Relaxed structures from a DFT study of ZnI2 adsorbed on Cu(111)

They can include metastable forms and reference structures, such as a clean host or a free molecule. Learned potentials proposed many of the starting structures, and made any amorphous part.

A slab (Cu64I2Zn), relaxed in rev-vdW-DF2 with the first 32 atoms held:
67
Lattice="10.2041 0 0 -5.102 8.837 0 0 0 22.5" pbc="T T F"
Cu 1.276 0.736 6
Cu 3.826 0.736 6
Cu 6.378 0.736 6
Cu 8.929 0.736 6
Cu 0 2.946 6
Cu 2.551 2.946 6
Cu 5.102 2.946 6
Cu 7.653 2.946 6
Cu -1.276 5.155 6
Cu 1.275 5.155 6
Cu 3.826 5.155 6
Cu 6.378 5.155 6
Cu -2.551 7.364 6
Cu 0 7.364 6
Cu 2.551 7.364 6
Cu 5.102 7.364 6
Cu 0 0 8.083
Cu 2.551 0 8.083
Cu 5.102 0 8.083
Cu 7.653 0 8.083
Cu -1.276 2.209 8.083
Cu 1.275 2.209 8.083
Cu 3.826 2.209 8.083
Cu 6.378 2.209 8.083
Cu -2.551 4.418 8.083
Cu 0 4.418 8.083
Cu 2.551 4.418 8.083
Cu 5.102 4.418 8.083
Cu -3.827 6.628 8.083
Cu -1.276 6.628 8.083
Cu 1.276 6.628 8.083
Cu 3.826 6.628 8.083
Cu -1.303 3.7 10.143
Cu -2.583 5.909 10.132
Cu -0.028 5.909 10.147
Cu -3.851 8.118 10.129
Cu -1.305 8.122 10.141
Cu 1.255 8.12 10.149
Cu -0.048 1.479 10.171
Cu 2.523 1.505 10.153
Cu 5.083 1.496 10.172
Cu 7.625 1.479 10.16
Cu 1.26 3.692 10.153
Cu 3.791 3.696 10.156
Cu 6.336 3.694 10.156
Cu 2.528 5.915 10.184
Cu 5.064 5.899 10.159
Cu 3.793 8.12 10.165
Cu 3.774 0.743 12.19
Cu 1.241 0.752 12.201
Cu 6.314 0.766 12.229
Cu 2.478 2.95 12.246
Cu -0.044 2.976 12.198
Cu 5.083 2.963 12.232
Cu 7.634 2.985 12.185
Cu -1.312 5.176 12.224
Cu 1.207 5.174 12.194
Cu 3.792 5.191 12.247
Cu 6.365 5.172 12.194
Cu -2.565 7.401 12.199
Cu -0.053 7.375 12.189
Cu 2.506 7.359 12.244
Cu 5.09 7.387 12.19
Cu 8.921 0.777 12.257
Zn -3.758 6.641 14.203
I 7.553 0.029 14.479
I 3.791 3.652 14.493

A slab (Cu64I2Zn), relaxed in rev-vdW-DF2 with the first 32 atoms held:
67
Lattice="10.2041 0 0 -5.102 8.837 0 0 0 22.5" pbc="T T F"
Cu 1.276 0.736 6
Cu 3.826 0.736 6
Cu 6.378 0.736 6
Cu 8.929 0.736 6
Cu 0 2.946 6
Cu 2.551 2.946 6
Cu 5.102 2.946 6
Cu 7.653 2.946 6
Cu -1.276 5.155 6
Cu 1.275 5.155 6
Cu 3.826 5.155 6
Cu 6.378 5.155 6
Cu -2.551 7.364 6
Cu 0 7.364 6
Cu 2.551 7.364 6
Cu 5.102 7.364 6
Cu 0 0 8.083
Cu 2.551 0 8.083
Cu 5.102 0 8.083
Cu 7.653 0 8.083
Cu -1.276 2.209 8.083
Cu 1.275 2.209 8.083
Cu 3.826 2.209 8.083
Cu 6.378 2.209 8.083
Cu -2.551 4.418 8.083
Cu 0 4.418 8.083
Cu 2.551 4.418 8.083
Cu 5.102 4.418 8.083
Cu -3.827 6.628 8.083
Cu -1.276 6.628 8.083
Cu 1.276 6.628 8.083
Cu 3.826 6.628 8.083
Cu 7.625 1.487 10.142
Cu 6.351 3.699 10.136
Cu 2.521 5.899 10.145
Cu 5.073 5.908 10.144
Cu 3.796 8.118 10.138
Cu -0.021 1.501 10.154
Cu 2.529 1.489 10.174
Cu 5.064 1.481 10.165
Cu -1.292 3.688 10.157
Cu 1.246 3.696 10.155
Cu 3.787 3.695 10.166
Cu -2.582 5.923 10.158
Cu -0.027 5.909 10.161
Cu -3.841 8.117 10.156
Cu -1.302 8.115 10.164
Cu 1.24 8.117 10.151
Cu 1.218 0.748 12.196
Cu 3.822 0.777 12.242
Cu 6.368 0.772 12.204
Cu 8.886 0.752 12.194
Cu -0.07 2.951 12.25
Cu 2.546 2.976 12.236
Cu 5.087 2.978 12.205
Cu 7.604 2.967 12.203
Cu -1.33 5.163 12.184
Cu 1.243 5.177 12.211
Cu 3.812 5.19 12.208
Cu 6.333 5.165 12.203
Cu -0.023 7.379 12.237
Cu 2.547 7.406 12.195
Cu 5.059 7.382 12.199
Cu -2.614 7.358 12.251
Zn 1.449 6.673 14.23
I 1.22 3.322 14.548
I -1.635 8.287 14.542

A slab (Cu64I2Zn), relaxed in rev-vdW-DF2 with the first 32 atoms held:
67
Lattice="10.2041 0 0 -5.102 8.837 0 0 0 22.5" pbc="T T F"
Cu 1.276 0.736 6
Cu 3.826 0.736 6
Cu 6.378 0.736 6
Cu 8.929 0.736 6
Cu 0 2.946 6
Cu 2.551 2.946 6
Cu 5.102 2.946 6
Cu 7.653 2.946 6
Cu -1.276 5.155 6
Cu 1.275 5.155 6
Cu 3.826 5.155 6
Cu 6.378 5.155 6
Cu -2.551 7.364 6
Cu 0 7.364 6
Cu 2.551 7.364 6
Cu 5.102 7.364 6
Cu 0 0 8.083
Cu 2.551 0 8.083
Cu 5.102 0 8.083
Cu 7.653 0 8.083
Cu -1.276 2.209 8.083
Cu 1.275 2.209 8.083
Cu 3.826 2.209 8.083
Cu 6.378 2.209 8.083
Cu -2.551 4.418 8.083
Cu 0 4.418 8.083
Cu 2.551 4.418 8.083
Cu 5.102 4.418 8.083
Cu -3.827 6.628 8.083
Cu -1.276 6.628 8.083
Cu 1.276 6.628 8.083
Cu 3.826 6.628 8.083
Cu -0.028 1.488 10.119
Cu 2.518 1.492 10.137
Cu -3.86 8.118 10.146
Cu 3.796 8.118 10.136
Cu 5.076 1.506 10.161
Cu 7.625 1.506 10.156
Cu -1.313 3.704 10.184
Cu 1.241 3.708 10.155
Cu 3.811 3.697 10.158
Cu 6.348 3.701 10.17
Cu -2.575 5.896 10.177
Cu -0.031 5.908 10.16
Cu 2.51 5.904 10.154
Cu 5.083 5.9 10.15
Cu -1.291 8.108 10.152
Cu 1.236 8.111 10.155
Cu 1.261 0.748 12.199
Cu 6.339 0.749 12.186
Cu 8.88 0.735 12.193
Cu 3.78 0.759 12.194
Cu -0.023 2.95 12.195
Cu 5.03 2.946 12.25
Cu 2.51 2.953 12.201
Cu -1.315 5.175 12.244
Cu 1.274 5.162 12.239
Cu 3.784 5.187 12.19
Cu 6.329 5.22 12.245
Cu -2.599 7.407 12.193
Cu -0.036 7.423 12.245
Cu 2.529 7.396 12.194
Cu 5.058 7.402 12.207
Cu 7.624 2.945 12.255
Zn -0.026 1.416 14.191
I 6.263 3.759 14.483
I 0.015 5.94 14.483

A slab (Cu64I2Zn), relaxed in rev-vdW-DF2 with the first 32 atoms held:
67
Lattice="10.2041 0 0 -5.102 8.837 0 0 0 22.5" pbc="T T F"
Cu 1.276 0.736 6
Cu 3.826 0.736 6
Cu 6.378 0.736 6
Cu 8.929 0.736 6
Cu 0 2.946 6
Cu 2.551 2.946 6
Cu 5.102 2.946 6
Cu 7.653 2.946 6
Cu -1.276 5.155 6
Cu 1.275 5.155 6
Cu 3.826 5.155 6
Cu 6.378 5.155 6
Cu -2.551 7.364 6
Cu 0 7.364 6
Cu 2.551 7.364 6
Cu 5.102 7.364 6
Cu 0 0 8.083
Cu 2.551 0 8.083
Cu 5.102 0 8.083
Cu 7.653 0 8.083
Cu -1.276 2.209 8.083
Cu 1.275 2.209 8.083
Cu 3.826 2.209 8.083
Cu 6.378 2.209 8.083
Cu -2.551 4.418 8.083
Cu 0 4.418 8.083
Cu 2.551 4.418 8.083
Cu 5.102 4.418 8.083
Cu -3.827 6.628 8.083
Cu -1.276 6.628 8.083
Cu 1.276 6.628 8.083
Cu 3.826 6.628 8.083
Cu -0.032 1.49 10.136
Cu 5.072 1.486 10.145
Cu 7.628 1.487 10.129
Cu 6.352 3.7 10.148
Cu 3.794 8.12 10.13
Cu 2.519 1.506 10.163
Cu -1.304 3.72 10.166
Cu 1.253 3.705 10.155
Cu 3.787 3.705 10.159
Cu -2.572 5.915 10.155
Cu -0.023 5.903 10.182
Cu 2.521 5.905 10.159
Cu 5.059 5.904 10.17
Cu -3.839 8.108 10.157
Cu -1.306 8.106 10.155
Cu 1.231 8.108 10.162
Cu 1.225 0.76 12.196
Cu 3.792 0.768 12.184
Cu 6.33 0.78 12.199
Cu 8.909 0.776 12.198
Cu -0.047 2.947 12.186
Cu 2.512 2.924 12.249
Cu 5.08 2.96 12.193
Cu 7.609 2.955 12.21
Cu -1.328 5.133 12.247
Cu 1.235 5.173 12.226
Cu 6.336 5.163 12.187
Cu -2.632 7.409 12.245
Cu 2.527 7.399 12.188
Cu 5.056 7.402 12.207
Cu 3.825 5.196 12.253
Cu -0.02 7.413 12.251
Zn 7.636 0.072 14.188
I 2.545 4.405 14.482
I -1.362 6.624 14.472

A slab (Cu64I2Zn), relaxed in rev-vdW-DF2 with the first 32 atoms held:
67
Lattice="10.2041 0 0 -5.102 8.837 0 0 0 22.5" pbc="T T F"
Cu 1.276 0.736 6
Cu 3.826 0.736 6
Cu 6.378 0.736 6
Cu 8.929 0.736 6
Cu 0 2.946 6
Cu 2.551 2.946 6
Cu 5.102 2.946 6
Cu 7.653 2.946 6
Cu -1.276 5.155 6
Cu 1.275 5.155 6
Cu 3.826 5.155 6
Cu 6.378 5.155 6
Cu -2.551 7.364 6
Cu 0 7.364 6
Cu 2.551 7.364 6
Cu 5.102 7.364 6
Cu 0 0 8.083
Cu 2.551 0 8.083
Cu 5.102 0 8.083
Cu 7.653 0 8.083
Cu -1.276 2.209 8.083
Cu 1.275 2.209 8.083
Cu 3.826 2.209 8.083
Cu 6.378 2.209 8.083
Cu -2.551 4.418 8.083
Cu 0 4.418 8.083
Cu 2.551 4.418 8.083
Cu 5.102 4.418 8.083
Cu -3.827 6.628 8.083
Cu -1.276 6.628 8.083
Cu 1.276 6.628 8.083
Cu 3.826 6.628 8.083
Cu -0.024 1.503 10.146
Cu 5.07 1.494 10.14
Cu 7.623 1.49 10.145
Cu 6.344 3.699 10.139
Cu -2.586 5.91 10.144
Cu -3.857 8.119 10.121
Cu -1.31 8.121 10.145
Cu 3.788 8.106 10.146
Cu 2.517 1.5 10.155
Cu -1.295 3.693 10.168
Cu 1.249 3.698 10.171
Cu 3.777 3.71 10.195
Cu -0.024 5.905 10.158
Cu 2.524 5.906 10.172
Cu 5.062 5.907 10.155
Cu 1.256 8.111 10.168
Cu 1.263 0.736 12.178
Cu 3.81 0.749 12.196
Cu 6.334 0.769 12.212
Cu 8.874 0.768 12.178
Cu 5.079 2.959 12.21
Cu 7.602 2.966 12.212
Cu -1.328 5.192 12.21
Cu 1.218 5.187 12.212
Cu 6.358 5.162 12.196
Cu -2.584 7.383 12.223
Cu -0.058 7.39 12.211
Cu 5.097 7.375 12.174
Cu -0.066 2.982 12.255
Cu 2.529 2.952 12.269
Cu 3.81 5.172 12.269
Cu 2.486 7.402 12.255
Zn -5.061 8.811 14.163
I 1.194 2.836 14.637
I 3.26 6.399 14.642

A slab (Cu64I2Zn), relaxed in rev-vdW-DF2 with the first 32 atoms held:
67
Lattice="10.2041 0 0 -5.102 8.837 0 0 0 22.5" pbc="T T F"
Cu 1.276 0.736 6
Cu 3.826 0.736 6
Cu 6.378 0.736 6
Cu 8.929 0.736 6
Cu 0 2.946 6
Cu 2.551 2.946 6
Cu 5.102 2.946 6
Cu 7.653 2.946 6
Cu -1.276 5.155 6
Cu 1.275 5.155 6
Cu 3.826 5.155 6
Cu 6.378 5.155 6
Cu -2.551 7.364 6
Cu 0 7.364 6
Cu 2.551 7.364 6
Cu 5.102 7.364 6
Cu 0 0 8.083
Cu 2.551 0 8.083
Cu 5.102 0 8.083
Cu 7.653 0 8.083
Cu -1.276 2.209 8.083
Cu 1.275 2.209 8.083
Cu 3.826 2.209 8.083
Cu 6.378 2.209 8.083
Cu -2.551 4.418 8.083
Cu 0 4.418 8.083
Cu 2.551 4.418 8.083
Cu 5.102 4.418 8.083
Cu -3.827 6.628 8.083
Cu -1.276 6.628 8.083
Cu 1.276 6.628 8.083
Cu 3.826 6.628 8.083
Cu -0.042 1.479 10.149
Cu -1.303 3.703 10.146
Cu 1.246 3.698 10.136
Cu -2.573 5.906 10.142
Cu -0.03 5.906 10.123
Cu 2.524 5.92 10.145
Cu 2.531 1.483 10.157
Cu 5.071 1.491 10.159
Cu 7.624 1.483 10.176
Cu 3.806 3.689 10.155
Cu 6.336 3.69 10.156
Cu 5.072 5.922 10.165
Cu -3.869 8.115 10.16
Cu -1.3 8.13 10.159
Cu 1.252 8.125 10.173
Cu 3.798 8.117 10.167
Cu 3.757 0.741 12.25
Cu 1.24 0.767 12.192
Cu 6.343 0.764 12.228
Cu 8.902 0.793 12.245
Cu -0.038 2.976 12.193
Cu 2.495 2.971 12.195
Cu 5.068 3.008 12.245
Cu 7.63 2.996 12.196
Cu 1.233 5.141 12.183
Cu -1.312 5.173 12.222
Cu 3.785 5.166 12.193
Cu 6.357 5.181 12.2
Cu -2.586 7.37 12.197
Cu -0.058 7.365 12.19
Cu 2.512 7.366 12.237
Cu 5.092 7.363 12.255
Zn 1.093 6.485 14.21
I 5.045 1.536 14.489
I 4.02 8.288 14.54
